Relaxed crystal structures

KLaO2 (Fd-3m), relaxed in r2SCAN:
{"group": "Fd-3m", "origin": 2, "cell": {"a": 10.56}, "sites": [["K", "16c", 0, 0, 0], ["La", "16d", 0.5, 0.5, 0.5], ["O", "32e", 0.268, 0.268, 0.268]]}

K2Si2O5 (R3), relaxed in r2SCAN:
{"group": "R3", "cell": {"a": 10.965, "c": 7.663}, "sites": [["K", "3a", 0, 0, 0], ["K", "9b", 0.0663, 0.6025, 0.9726], ["Si", "3a", 0, 0, 0.5801], ["Si", "9b", 0.0249, 0.4387, 0.3692], ["O", "3a", 0, 0, 0.3747], ["O", "9b", -0.0335, 0.305, 0.2302], ["O", "9b", 0.1378, 0.0007, 0.6661], ["O", "9b", 0.1418, 0.7553, 0.6824]]}

K2Ge2O5 (R3), relaxed in r2SCAN:
{"group": "R3", "cell": {"a": 11.253, "c": 7.698}, "sites": [["K", "3a", 0, 0, 0], ["K", "9b", 0.0633, 0.5941, 0.9689], ["Ge", "3a", 0, 0, 0.578], ["Ge", "9b", 0.0208, 0.4421, 0.3935], ["O", "3a", 0, 0, 0.3583], ["O", "9b", -0.0579, 0.2796, 0.2825], ["O", "9b", 0.1508, 0.0161, 0.6747], ["O", "9b", 0.1318, 0.7436, 0.6792]]}
